Relaxed structures from a DFT study of Ca on Rh's site at the top of the slip by 1/6[11-2] on (111) in Rh (Fm-3m)

They can include metastable forms and reference structures, such as a clean host or a free molecule. Learned potentials proposed many of the starting structures, and made any amorphous part.

A guest at one site (CaRh119), relaxed in r2SCAN with the slip held:
120
Lattice="8.0634 -4.6554 0 0 9.3109 0 -0.5913 1.2104 22.0072" pbc="T T T"
Rh 5.377 -1.553 1.062
Rh 1.344 0.776 1.06
Rh 4.031 0.776 1.063
Rh 6.72 0.775 1.062
Rh -0.001 3.104 1.063
Rh 2.687 3.104 1.063
Rh 5.377 3.104 1.063
Rh 1.344 5.433 1.062
Rh 4.032 5.432 1.06
Rh 6.72 5.431 1.061
Rh 0 7.759 1.06
Rh 2.688 7.758 1.064
Rh 4.03 -0.776 3.249
Rh 0.001 1.553 3.249
Rh 5.374 1.553 3.247
Rh 1.344 3.878 3.249
Rh 4.032 3.878 3.248
Rh 1.346 8.534 3.249
Rh 6.718 -0.775 3.258
Rh 2.687 1.552 3.258
Rh 6.72 3.88 3.256
Rh 0.001 6.207 3.252
Rh 2.688 6.207 3.258
Rh 5.376 6.207 3.252
Rh 2.688 0.001 5.448
Rh 5.391 -0.007 5.424
Rh 1.344 2.328 5.449
Rh 4.032 2.327 5.446
Rh 6.716 2.322 5.444
Rh 0.007 4.652 5.447
Rh 2.689 4.672 5.424
Rh 5.369 4.656 5.444
Rh 4.032 6.992 5.447
Rh -0.018 9.3 5.417
Rh 6.723 -2.332 5.45
Rh 1.343 6.988 5.45
Rh 5.379 -1.55 7.638
Rh 1.321 0.763 7.596
Rh 4.053 0.763 7.614
Rh 6.723 0.771 7.63
Rh 2.687 3.129 7.614
Rh 5.359 3.094 7.646
Rh 1.348 5.433 7.636
Rh 4.03 5.436 7.629
Rh 6.716 5.426 7.631
Rh -0.006 7.757 7.631
Rh 0.018 3.097 7.656
Rh 2.691 7.778 7.656
Rh 4.052 -0.828 9.845
Rh 6.714 -0.77 9.827
Rh -0.064 1.556 9.812
Rh 5.443 1.554 9.816
Rh 1.309 3.922 9.842
Rh 4.067 3.937 9.816
Rh 6.722 3.881 9.822
Rh 0.002 6.208 9.826
Rh 2.69 6.2 9.825
Rh 5.378 6.209 9.826
Rh 1.315 8.477 9.814
Ca 2.692 1.553 9.932
Rh 4.788 -1.909 12.127
Rh 7.482 -1.893 12.108
Rh 0.763 0.441 12.092
Rh 6.12 0.444 12.111
Rh 4.755 2.746 12.102
Rh 7.469 2.762 12.112
Rh 0.741 5.099 12.127
Rh 3.445 5.079 12.11
Rh 6.129 5.087 12.112
Rh 2.101 7.428 12.108
Rh 3.488 0.372 12.225
Rh 2.067 2.834 12.224
Rh 7.474 -3.445 14.295
Rh 3.439 -1.139 14.345
Rh 6.126 -1.12 14.302
Rh 2.095 1.21 14.306
Rh 4.795 1.218 14.324
Rh 7.468 1.215 14.306
Rh 0.732 3.549 14.345
Rh 3.451 3.542 14.324
Rh 6.133 3.541 14.304
Rh 2.093 5.865 14.301
Rh 4.786 5.86 14.306
Rh 0.754 8.196 14.295
Rh 6.129 -2.671 16.494
Rh 2.093 -0.342 16.5
Rh 4.787 -0.342 16.504
Rh 7.47 -0.34 16.495
Rh 0.751 1.984 16.5
Rh 3.44 1.986 16.5
Rh 6.13 1.99 16.501
Rh 2.098 4.316 16.504
Rh 4.788 4.314 16.501
Rh 7.472 4.314 16.493
Rh 0.751 6.643 16.494
Rh 3.44 6.639 16.495
Rh 4.784 -1.895 18.688
Rh 7.47 -1.892 18.688
Rh 0.751 0.434 18.685
Rh 3.441 0.433 18.69
Rh 6.127 0.435 18.692
Rh 2.097 2.762 18.69
Rh 4.785 2.763 18.689
Rh 7.474 2.763 18.689
Rh 0.751 5.091 18.688
Rh 3.441 5.089 18.691
Rh 6.13 5.091 18.691
Rh 2.097 7.417 18.69
Rh 7.472 -3.444 20.879
Rh 3.441 -1.117 20.88
Rh 6.129 -1.118 20.878
Rh 2.096 1.211 20.877
Rh 4.783 1.212 20.883
Rh 7.472 1.211 20.879
Rh 0.754 3.539 20.878
Rh 3.439 3.536 20.88
Rh 6.128 3.538 20.879
Rh 2.096 5.865 20.878
Rh 4.784 5.866 20.88
Rh 0.754 8.193 20.88

A guest at one site (CaRh119), relaxed in r2SCAN with the slip held:
120
Lattice="8.0634 -4.6554 0 0 9.3109 0 -0.5913 1.2104 22.0072" pbc="T T T"
Rh 5.374 -1.551 1.062
Rh 1.344 0.776 1.059
Rh 4.031 0.777 1.053
Rh 6.72 0.776 1.06
Rh 0 3.103 1.053
Rh 2.688 3.103 1.053
Rh 5.377 3.104 1.064
Rh 1.344 5.431 1.062
Rh 4.032 5.431 1.059
Rh 6.72 5.432 1.052
Rh 0.001 7.758 1.052
Rh 2.686 7.758 1.053
Rh 4.048 -0.785 3.226
Rh -0.001 1.553 3.247
Rh 2.688 1.551 3.248
Rh 1.345 3.898 3.226
Rh 6.703 3.87 3.224
Rh 1.344 8.535 3.246
Rh 6.726 -0.777 3.254
Rh 5.371 1.548 3.255
Rh 4.026 3.877 3.255
Rh -0.001 6.212 3.254
Rh 2.69 6.212 3.254
Rh 5.379 6.204 3.254
Rh 2.714 -0.016 5.403
Rh 5.379 -0.005 5.444
Rh 6.716 2.325 5.444
Rh 1.344 2.361 5.403
Rh 0.002 4.659 5.447
Rh 2.686 4.661 5.444
Rh 5.372 4.653 5.443
Rh 4.036 6.984 5.448
Rh -0.029 9.293 5.397
Rh 6.737 -2.336 5.464
Rh 4.015 2.318 5.465
Rh 1.345 7.001 5.464
Rh 5.375 -1.552 7.648
Rh 6.719 0.774 7.643
Rh 2.713 3.147 7.65
Rh 5.377 3.104 7.642
Rh 1.344 5.431 7.648
Rh 4.028 5.432 7.643
Rh 6.668 5.431 7.643
Rh -0.025 7.715 7.644
Ca 1.343 0.776 7.689
Rh 4.082 0.776 7.652
Rh -0.023 3.148 7.65
Rh 2.715 7.718 7.653
Rh 4.01 -0.759 9.829
Rh 6.715 -0.775 9.845
Rh 5.394 1.555 9.834
Rh 1.348 3.854 9.828
Rh 4.044 3.894 9.834
Rh 6.733 3.888 9.809
Rh -0.005 6.194 9.831
Rh 2.686 6.203 9.845
Rh 5.363 6.21 9.831
Rh -0.051 1.564 9.917
Rh 2.75 1.588 9.915
Rh 1.329 8.483 9.917
Rh 4.787 -1.891 12.115
Rh 0.763 0.441 12.137
Rh 3.439 0.42 12.142
Rh 6.12 0.442 12.121
Rh 2.083 2.768 12.141
Rh 4.776 2.758 12.115
Rh 7.476 2.762 12.106
Rh 0.755 5.092 12.115
Rh 3.442 5.079 12.121
Rh 6.131 5.093 12.106
Rh 7.466 -1.875 12.157
Rh 2.111 7.403 12.157
Rh 7.47 -3.447 14.309
Rh 3.443 -1.122 14.315
Rh 6.127 -1.114 14.306
Rh 2.097 1.21 14.313
Rh 4.784 1.212 14.306
Rh 7.472 1.213 14.298
Rh 0.75 3.543 14.314
Rh 3.442 3.538 14.306
Rh 6.129 3.539 14.295
Rh 2.098 5.864 14.306
Rh 4.786 5.864 14.298
Rh 0.749 8.192 14.308
Rh 6.127 -2.669 16.492
Rh 2.097 -0.343 16.495
Rh 4.784 -0.34 16.496
Rh 7.471 -0.338 16.493
Rh 0.753 1.986 16.495
Rh 3.442 1.988 16.493
Rh 6.129 1.987 16.489
Rh 2.097 4.313 16.495
Rh 4.785 4.314 16.49
Rh 7.47 4.313 16.49
Rh 0.752 6.641 16.494
Rh 3.441 6.639 16.494
Rh 4.785 -1.893 18.685
Rh 7.473 -1.893 18.682
Rh 0.751 0.435 18.681
Rh 3.44 0.435 18.686
Rh 6.129 0.436 18.686
Rh 2.095 2.761 18.683
Rh 4.784 2.763 18.685
Rh 7.473 2.762 18.684
Rh 0.753 5.09 18.684
Rh 3.441 5.089 18.686
Rh 6.128 5.09 18.683
Rh 2.097 7.417 18.685
Rh 7.472 -3.445 20.873
Rh 3.441 -1.118 20.875
Rh 6.128 -1.117 20.876
Rh 2.095 1.211 20.873
Rh 4.786 1.21 20.875
Rh 7.472 1.212 20.874
Rh 0.753 3.539 20.873
Rh 3.441 3.538 20.877
Rh 6.127 3.538 20.874
Rh 2.097 5.867 20.874
Rh 4.783 5.865 20.874
Rh 0.752 8.193 20.875

A guest at one site (CaRh119), relaxed in r2SCAN with the slip held:
120
Lattice="8.0634 -4.6554 0 0 9.3109 0 -0.5913 1.2104 22.0072" pbc="T T T"
Rh 1.344 0.775 1.05
Rh 4.049 0.765 1.029
Rh 6.702 5.421 1.029
Rh 1.344 5.452 1.028
Rh 5.379 -1.556 1.06
Rh 6.726 0.775 1.06
Rh -0.001 3.105 1.05
Rh 2.689 3.104 1.051
Rh 5.371 3.099 1.06
Rh 4.025 5.43 1.06
Rh -0.002 7.765 1.06
Rh 2.69 7.765 1.06
Rh -0.032 1.532 3.197
Rh 2.72 1.533 3.197
Rh 1.344 3.919 3.197
Rh 4.037 -0.777 3.253
Rh 6.736 -0.786 3.269
Rh 5.38 1.548 3.254
Rh 4.016 3.87 3.27
Rh 6.714 3.878 3.252
Rh 0.001 6.213 3.252
Rh 2.687 6.212 3.253
Rh 5.371 6.203 3.252
Rh 1.344 8.553 3.269
Rh 6.668 -2.327 5.457
Rh 2.715 -0.044 5.458
Rh 5.377 0 5.459
Ca 1.341 2.325 5.451
Rh 4.083 2.328 5.46
Rh 6.72 2.328 5.458
Rh -0.026 4.7 5.456
Rh 2.714 4.7 5.459
Rh 5.375 4.655 5.457
Rh 1.345 6.984 5.459
Rh 4.032 6.983 5.458
Rh -0.026 9.266 5.458
Rh 4.015 0.784 7.642
Rh 1.343 5.414 7.641
Rh 6.735 5.44 7.641
Rh 5.371 -1.546 7.657
Rh 1.343 0.743 7.715
Rh 6.715 0.776 7.659
Rh -0.028 3.119 7.714
Rh 2.72 3.123 7.713
Rh 5.38 3.107 7.659
Rh 4.036 5.432 7.659
Rh 0.002 7.753 7.657
Rh 2.686 7.754 7.66
Rh 4.025 -0.775 9.836
Rh 2.69 1.55 9.85
Rh 5.373 1.558 9.842
Rh 6.725 3.881 9.834
Rh -0.003 6.201 9.836
Rh 2.692 6.202 9.842
Rh 5.379 6.211 9.834
Rh 6.706 -0.761 9.877
Rh -0.009 1.547 9.854
Rh 1.342 3.882 9.85
Rh 4.046 3.888 9.877
Rh 1.351 8.515 9.876
Rh 4.785 -1.894 12.116
Rh 7.473 -1.892 12.13
Rh 0.754 0.434 12.13
Rh 3.442 0.433 12.124
Rh 6.126 0.434 12.122
Rh 2.095 2.762 12.122
Rh 4.786 2.761 12.129
Rh 7.471 2.763 12.116
Rh 0.753 5.092 12.124
Rh 3.439 5.092 12.129
Rh 6.128 5.09 12.113
Rh 2.094 7.416 12.121
Rh 7.47 -3.446 14.3
Rh 3.44 -1.118 14.298
Rh 6.126 -1.117 14.303
Rh 2.098 1.21 14.302
Rh 4.784 1.211 14.305
Rh 7.471 1.21 14.298
Rh 0.754 3.539 14.302
Rh 3.442 3.539 14.302
Rh 6.13 3.538 14.299
Rh 2.097 5.865 14.303
Rh 4.784 5.867 14.301
Rh 0.753 8.193 14.304
Rh 6.128 -2.669 16.488
Rh 2.097 -0.341 16.489
Rh 4.785 -0.342 16.49
Rh 7.474 -0.341 16.486
Rh 0.752 1.987 16.485
Rh 3.439 1.987 16.491
Rh 6.129 1.987 16.488
Rh 2.095 4.313 16.488
Rh 4.784 4.314 16.489
Rh 7.472 4.314 16.489
Rh 0.752 6.642 16.489
Rh 3.44 6.641 16.488
Rh 4.783 -1.894 18.679
Rh 7.472 -1.894 18.678
Rh 0.753 0.434 18.68
Rh 3.442 0.434 18.68
Rh 6.128 0.435 18.68
Rh 2.096 2.762 18.678
Rh 4.786 2.762 18.679
Rh 7.472 2.764 18.679
Rh 0.752 5.09 18.679
Rh 3.442 5.09 18.681
Rh 6.127 5.089 18.678
Rh 2.097 7.419 18.678
Rh 7.473 -3.446 20.864
Rh 3.44 -1.118 20.872
Rh 6.129 -1.117 20.865
Rh 2.096 1.21 20.865
Rh 4.784 1.211 20.875
Rh 7.472 1.21 20.864
Rh 0.752 3.539 20.871
Rh 3.44 3.539 20.865
Rh 6.128 3.538 20.872
Rh 2.097 5.865 20.865
Rh 4.785 5.866 20.875
Rh 0.753 8.194 20.875

A guest at one site (CaRh119), relaxed in r2SCAN with the slip held:
120
Lattice="8.0634 -4.6554 0 0 9.3109 0 -0.5913 1.2104 22.0072" pbc="T T T"
Rh 1.313 0.757 1.004
Rh 4.062 0.757 1.003
Rh 2.688 3.141 1.003
Rh 5.381 -1.552 1.057
Rh 6.724 0.772 1.057
Rh 0.017 3.094 1.073
Rh 5.359 3.094 1.074
Rh 1.346 5.437 1.056
Rh 4.03 5.436 1.057
Rh 6.715 5.428 1.056
Rh -0.006 7.758 1.056
Rh 2.688 7.777 1.074
Rh 4.058 -0.821 3.263
Rh 6.719 -0.776 3.262
Rh -0.054 1.552 3.26
Ca 2.689 1.553 3.262
Rh 5.43 1.552 3.263
Rh 1.316 3.924 3.261
Rh 4.059 3.925 3.262
Rh 6.72 3.879 3.262
Rh 0.001 6.207 3.262
Rh 2.687 6.207 3.261
Rh 5.375 6.207 3.262
Rh 1.317 8.49 3.261
Rh 2.688 4.637 5.45
Rh 6.716 -2.324 5.468
Rh 2.689 -0.038 5.522
Rh 5.359 0.01 5.451
Rh 1.314 2.347 5.522
Rh 4.061 2.345 5.524
Rh 6.723 2.332 5.468
Rh -0.006 4.657 5.467
Rh 5.381 4.657 5.468
Rh 1.345 6.98 5.467
Rh 4.031 6.978 5.467
Rh 0.016 9.321 5.45
Rh 5.369 -1.551 7.655
Rh 1.345 0.776 7.666
Rh 4.032 0.775 7.667
Rh 6.714 0.78 7.656
Rh -0.019 3.114 7.688
Rh 2.687 3.105 7.666
Rh 5.397 3.116 7.688
Rh 1.342 5.425 7.654
Rh 4.033 5.425 7.656
Rh 6.724 5.436 7.656
Rh 2.687 7.738 7.688
Rh 0.007 7.761 7.656
Rh 4.032 -0.777 9.847
Rh 6.718 -0.776 9.838
Rh -0.001 1.549 9.848
Rh 2.689 1.553 9.841
Rh 5.376 1.552 9.848
Rh 1.344 3.88 9.847
Rh 4.032 3.88 9.849
Rh 6.721 3.881 9.836
Rh 0.002 6.207 9.84
Rh 2.687 6.205 9.837
Rh 5.376 6.209 9.84
Rh 1.342 8.536 9.849
Rh 4.785 -1.895 12.117
Rh 7.472 -1.891 12.12
Rh 0.752 0.434 12.12
Rh 3.44 0.434 12.118
Rh 6.129 0.435 12.118
Rh 2.096 2.76 12.117
Rh 4.785 2.762 12.119
Rh 7.472 2.762 12.114
Rh 0.752 5.092 12.117
Rh 3.441 5.091 12.117
Rh 6.128 5.09 12.116
Rh 2.097 7.417 12.121
Rh 7.471 -3.445 14.297
Rh 3.441 -1.117 14.298
Rh 6.129 -1.117 14.297
Rh 2.096 1.212 14.294
Rh 4.784 1.21 14.298
Rh 7.472 1.211 14.298
Rh 0.754 3.538 14.295
Rh 3.438 3.537 14.294
Rh 6.128 3.538 14.297
Rh 2.097 5.866 14.296
Rh 4.785 5.866 14.298
Rh 0.753 8.193 14.297
Rh 6.127 -2.67 16.483
Rh 2.096 -0.342 16.484
Rh 4.786 -0.342 16.484
Rh 7.472 -0.341 16.484
Rh 0.753 1.986 16.482
Rh 3.44 1.986 16.481
Rh 6.13 1.986 16.484
Rh 2.096 4.315 16.483
Rh 4.785 4.314 16.485
Rh 7.471 4.314 16.482
Rh 0.753 6.644 16.483
Rh 3.441 6.643 16.483
Rh 4.784 -1.894 18.677
Rh 7.472 -1.893 18.67
Rh 0.753 0.434 18.669
Rh 3.439 0.434 18.669
Rh 6.128 0.435 18.68
Rh 2.096 2.763 18.675
Rh 4.784 2.763 18.67
Rh 7.472 2.762 18.677
Rh 0.752 5.089 18.67
Rh 3.441 5.089 18.67
Rh 6.128 5.09 18.68
Rh 2.097 7.418 18.68
Rh 7.455 -3.456 20.841
Rh 4.802 1.201 20.84
Rh 2.097 5.886 20.841
Rh 3.442 -1.111 20.873
Rh 6.132 -1.123 20.872
Rh 2.097 1.21 20.863
Rh 7.478 1.209 20.873
Rh 0.751 3.539 20.863
Rh 3.441 3.538 20.863
Rh 6.124 3.533 20.872
Rh 4.778 5.864 20.873
Rh 0.751 8.2 20.873

A guest at one site (CaRh119), relaxed in r2SCAN with the slip held:
120
Lattice="8.0634 -4.6554 0 0 9.3109 0 -0.5913 1.2104 22.0072" pbc="T T T"
Rh 5.376 -1.551 1.067
Ca 1.344 0.775 1.068
Rh 4.085 0.776 1.067
Rh 6.72 0.776 1.066
Rh -0.027 3.149 1.066
Rh 2.714 3.148 1.066
Rh 5.376 3.104 1.067
Rh 1.344 5.431 1.066
Rh 4.031 5.431 1.067
Rh 6.666 5.432 1.066
Rh -0.027 7.714 1.067
Rh 2.715 7.713 1.068
Rh 4.014 -0.766 3.255
Rh 6.714 -0.775 3.271
Rh -0.031 1.57 3.326
Rh 2.721 1.571 3.326
Rh 5.38 1.555 3.272
Rh 1.343 3.861 3.254
Rh 4.037 3.88 3.272
Rh 6.736 3.889 3.255
Rh 0.001 6.203 3.271
Rh 2.687 6.201 3.272
Rh 5.372 6.211 3.271
Rh 1.343 8.498 3.326
Rh 6.702 -2.318 5.496
Rh 2.689 -0.001 5.474
Rh 5.372 0.005 5.465
Rh 1.344 2.329 5.474
Rh 4.049 2.338 5.496
Rh 6.726 2.329 5.465
Rh -0.002 4.649 5.464
Rh 2.69 4.649 5.465
Rh 5.38 4.66 5.464
Rh 1.344 6.963 5.495
Rh 4.025 6.985 5.465
Rh -0.001 9.311 5.475
Rh 5.375 -1.552 7.654
Rh 1.344 0.775 7.657
Rh 4.032 0.775 7.665
Rh 6.72 0.776 7.657
Rh 0.001 3.105 7.663
Rh 2.688 3.105 7.664
Rh 5.375 3.103 7.654
Rh 1.344 5.431 7.654
Rh 4.031 5.431 7.657
Rh 6.719 5.43 7.664
Rh -0.001 7.759 7.664
Rh 2.689 7.76 7.664
Rh 4.03 -0.778 9.838
Rh 6.718 -0.775 9.838
Rh 0.002 1.552 9.838
Rh 2.689 1.552 9.837
Rh 5.377 1.553 9.839
Rh 1.341 3.879 9.836
Rh 4.033 3.881 9.84
Rh 6.72 3.881 9.837
Rh 0.001 6.205 9.839
Rh 2.688 6.205 9.838
Rh 5.374 6.208 9.838
Rh 1.344 8.535 9.838
Rh 4.785 -1.893 12.113
Rh 7.473 -1.895 12.11
Rh 0.751 0.435 12.109
Rh 3.44 0.436 12.115
Rh 6.129 0.435 12.112
Rh 2.098 2.762 12.112
Rh 4.784 2.762 12.114
Rh 7.472 2.762 12.113
Rh 0.752 5.09 12.113
Rh 3.44 5.089 12.112
Rh 6.128 5.09 12.113
Rh 2.097 7.419 12.113
Rh 7.472 -3.446 14.29
Rh 3.441 -1.118 14.292
Rh 6.127 -1.117 14.293
Rh 2.096 1.211 14.29
Rh 4.786 1.21 14.292
Rh 7.472 1.211 14.291
Rh 0.753 3.538 14.29
Rh 3.442 3.539 14.294
Rh 6.127 3.538 14.291
Rh 2.096 5.867 14.29
Rh 4.782 5.865 14.291
Rh 0.753 8.193 14.292
Rh 6.129 -2.669 16.473
Rh 2.095 -0.342 16.474
Rh 4.784 -0.341 16.484
Rh 7.472 -0.342 16.473
Rh 0.753 1.987 16.48
Rh 3.44 1.987 16.474
Rh 6.129 1.986 16.481
Rh 2.097 4.314 16.474
Rh 4.784 4.314 16.485
Rh 7.473 4.313 16.473
Rh 0.753 6.642 16.484
Rh 3.44 6.642 16.481
Rh 3.458 0.424 18.646
Rh 0.753 5.11 18.646
Rh 6.111 5.08 18.646
Rh 4.789 -1.898 18.677
Rh 7.47 -1.893 18.668
Rh 0.753 0.434 18.667
Rh 6.135 0.433 18.677
Rh 2.097 2.762 18.668
Rh 4.78 2.758 18.678
Rh 7.47 2.769 18.677
Rh 3.434 5.089 18.677
Rh 2.098 7.424 18.678
Rh 7.441 -3.463 20.816
Rh 2.128 1.194 20.815
Rh 0.753 3.575 20.816
Rh 3.446 -1.119 20.87
Rh 6.145 -1.127 20.886
Rh 4.788 1.206 20.87
Rh 7.473 1.216 20.869
Rh 3.424 3.528 20.887
Rh 6.123 3.537 20.869
Rh 2.095 5.87 20.869
Rh 4.78 5.862 20.869
Rh 0.753 8.212 20.887
